Relaxed structures: P4/mmm Sr2Nb5O9(001) on Pm-3m FeCo(110)

2 cells of Sr2Nb5O9(001) on 3 of FeCo(110), with [100] along [1-10]; the film is strained by +2.5% and −3.4% in the plane and +0.4% along its normal. The learned potential PET-MAD placed the film on the substrate, for up to three pairs of terminations. DFT then relaxed up to 6 Å on each side of the interface, with the rest of the substrate held and the rest of the film rigid, and the same atoms of each slab alone.

The interface (18 Co, 18 Fe, 10 Nb, 18 O and 4 Sr atoms), relaxed in r2SCAN+rVV10:
68
Lattice="0 3.9993 0 -8.4838 0 0 0 0 35.84" pbc="T T F"
Co -7.07 0 6.614
Co -4.242 0 6.614
Co -1.414 0 6.614
Fe -5.656 2 6.614
Fe -2.828 2 6.614
Fe 0 2 6.614
Fe -5.656 0 8.613
Fe -2.828 0 8.613
Fe 0 0 8.613
Co -7.07 2 8.613
Co -4.242 2 8.613
Co -1.414 2 8.613
Co -7.07 0 10.613
Co -4.242 0 10.613
Co -1.414 0 10.613
Fe -5.656 2 10.613
Fe -2.828 2 10.613
Fe 0 2 10.613
Co -7.084 1.997 12.612
Co -4.242 1.997 12.589
Co -1.401 1.997 12.613
Fe -5.675 3.997 12.599
Fe -2.809 3.997 12.599
Fe -0.001 3.998 12.617
Co -4.242 0.001 14.515
Co -7.102 0.001 14.613
Co -1.384 0.001 14.617
Fe -5.664 2 14.596
Fe -2.821 2 14.598
Fe -0.001 2 14.695
Co -4.246 1.999 16.49
Fe -5.614 3.999 16.488
Fe -2.874 3.999 16.493
Co -7.008 1.999 16.582
Co -1.476 1.999 16.587
Fe -8.482 3.999 16.829
Nb -6.286 3.998 18.811
Nb -2.164 3.998 18.819
O -8.469 3.992 19.081
O -6.345 1.999 19.25
O -2.108 1.999 19.251
O -4.229 3.998 19.287
O -8.47 1.998 21.183
O -4.229 1.998 21.245
Nb -8.468 3.998 21.191
Nb -6.354 1.998 21.255
Nb -2.102 1.998 21.256
Nb -4.225 3.998 21.314
Nb -6.362 3.999 23.222
Nb -2.104 3.999 23.223
O -6.37 1.999 23.434
O -2.081 1.999 23.436
O -8.472 3.998 23.381
O -4.231 3.997 23.472
Sr -8.441 1.99 25.147
Sr -4.2 1.99 25.147
O -6.374 0.009 25.366
O -2.132 0.009 25.366
O -8.437 0.005 27.297
Nb -6.254 0.002 27.311
O -4.195 0.005 27.297
Nb -2.012 0.002 27.311
O -6.236 2.003 27.327
O -1.994 2.003 27.327
Sr -8.207 2.002 28.978
Sr -3.965 2.002 28.978
O -6.547 0.004 29.263
O -2.305 0.004 29.263

The strained slab of P4/mmm Sr2Nb5O9(001) alone (10 Nb, 18 O and 4 Sr atoms), relaxed in r2SCAN+rVV10:
32
Lattice="0 3.9993 0 -8.4838 0 0 0 0 24" pbc="T T F"
O -6.351 1.996 6.968
O -2.109 1.996 6.968
O -8.474 3.995 6.996
O -4.232 3.995 6.996
Nb -6.352 3.996 7.071
Nb -2.11 3.996 7.071
Nb -6.351 1.996 9.04
Nb -2.109 1.996 9.04
Nb -8.471 3.996 9.033
Nb -4.229 3.996 9.033
O -8.473 1.996 9.135
O -4.231 1.996 9.135
Nb -6.357 3.997 11.073
Nb -2.115 3.997 11.073
O -6.351 1.997 11.202
O -2.109 1.997 11.202
O -8.476 3.995 11.229
O -4.234 3.995 11.229
Sr -8.441 1.988 12.948
Sr -4.199 1.988 12.948
O -6.373 0.007 13.167
O -2.131 0.007 13.167
O -8.437 0.003 15.098
Nb -6.254 0 15.112
O -4.195 0.003 15.098
Nb -2.012 0 15.112
O -6.235 2.001 15.128
O -1.993 2.001 15.128
Sr -8.207 2 16.779
Sr -3.965 2 16.779
O -6.547 0.002 17.065
O -2.305 0.002 17.065

The interface (18 Co, 18 Fe, 10 Nb, 18 O and 4 Sr atoms), relaxed in r2SCAN+rVV10:
68
Lattice="0 3.9993 0 -8.4838 0 0 0 0 35.84" pbc="T T F"
Co -7.07 0 6.683
Co -4.242 0 6.683
Co -1.414 0 6.683
Fe -5.656 2 6.683
Fe -2.828 2 6.683
Fe 0 2 6.683
Fe -5.656 0 8.682
Fe -2.828 0 8.682
Fe 0 0 8.682
Co -7.07 2 8.682
Co -4.242 2 8.682
Co -1.414 2 8.682
Co -7.07 0 10.682
Co -4.242 0 10.682
Co -1.414 0 10.682
Fe -5.656 2 10.682
Fe -2.828 2 10.682
Fe 0 2 10.682
Fe -8.467 0 12.699
Fe -5.672 0 12.699
Fe -2.828 0 12.68
Co -7.07 2 12.665
Co -4.25 2 12.654
Co -1.406 2 12.654
Fe -2.828 1.999 14.636
Co -4.263 3.999 14.649
Co -1.393 3.999 14.649
Fe -8.478 1.998 14.687
Fe -5.662 1.998 14.687
Co -7.07 3.998 14.724
Co -7.07 1.999 16.522
Co -4.207 1.999 16.498
Co -1.449 1.999 16.5
Fe -2.828 0 16.576
Fe -5.601 3.998 16.958
Fe -0.055 3.998 16.955
O -5.304 0 19.157
O -0.355 0 19.158
Sr -2.847 1.997 19.309
Sr -7.078 1.998 19.376
O -2.834 3.998 20.907
Nb -4.978 3.999 21.049
Nb -0.698 3.999 21.045
O -4.942 1.999 21.093
O -0.732 1.999 21.091
O -7.076 3.999 21.334
O -4.833 0 23.024
O -0.83 0 23.023
Sr -7.083 2 23.119
Sr -2.836 2.003 23.139
O -7.08 0.001 24.951
O -2.838 0.001 24.951
O -4.958 2 24.951
O -0.716 2 24.951
Nb -4.954 0.001 25.092
Nb -0.712 0.001 25.092
O -7.075 1.999 27.011
O -2.834 1.999 27.011
Nb -4.956 1.997 27.134
Nb -0.714 1.997 27.134
Nb -7.084 3.999 27.159
Nb -2.842 3.999 27.159
Nb -4.948 0.007 29.094
Nb -0.706 0.007 29.094
O -7.082 0.003 29.192
O -2.84 0.003 29.192
O -4.964 2.005 29.239
O -0.722 2.005 29.239

The strained slab of P4/mmm Sr2Nb5O9(001) alone (10 Nb, 18 O and 4 Sr atoms), relaxed in r2SCAN+rVV10:
32
Lattice="0 3.9993 0 -8.4838 0 0 0 0 24" pbc="T T F"
O -5.133 0.006 6.953
O -0.875 0.006 6.953
Sr -6.846 2.006 7.223
Sr -2.597 2.006 7.223
O -7.047 0.007 8.907
Nb -4.841 0.006 8.88
O -2.805 0.007 8.894
Nb -0.598 0.006 8.883
O -4.838 2.006 8.861
O -0.596 2.006 8.863
O -4.977 0.006 10.83
O -0.743 0.006 10.831
Sr -7.039 2.004 11.075
Sr -2.799 2.004 11.077
O -7.081 0.005 12.783
O -2.839 0.005 12.783
O -4.959 2.004 12.782
O -0.717 2.004 12.782
Nb -4.955 0.005 12.924
Nb -0.713 0.005 12.924
O -7.076 2.003 14.843
O -2.834 2.003 14.843
Nb -7.084 0.004 14.991
Nb -2.842 0.004 14.991
Nb -4.957 2.001 14.966
Nb -0.715 2.001 14.966
Nb -4.949 0.011 16.926
Nb -0.707 0.011 16.926
O -7.082 0.007 17.023
O -2.841 0.007 17.023
O -4.965 2.009 17.07
O -0.723 2.009 17.07
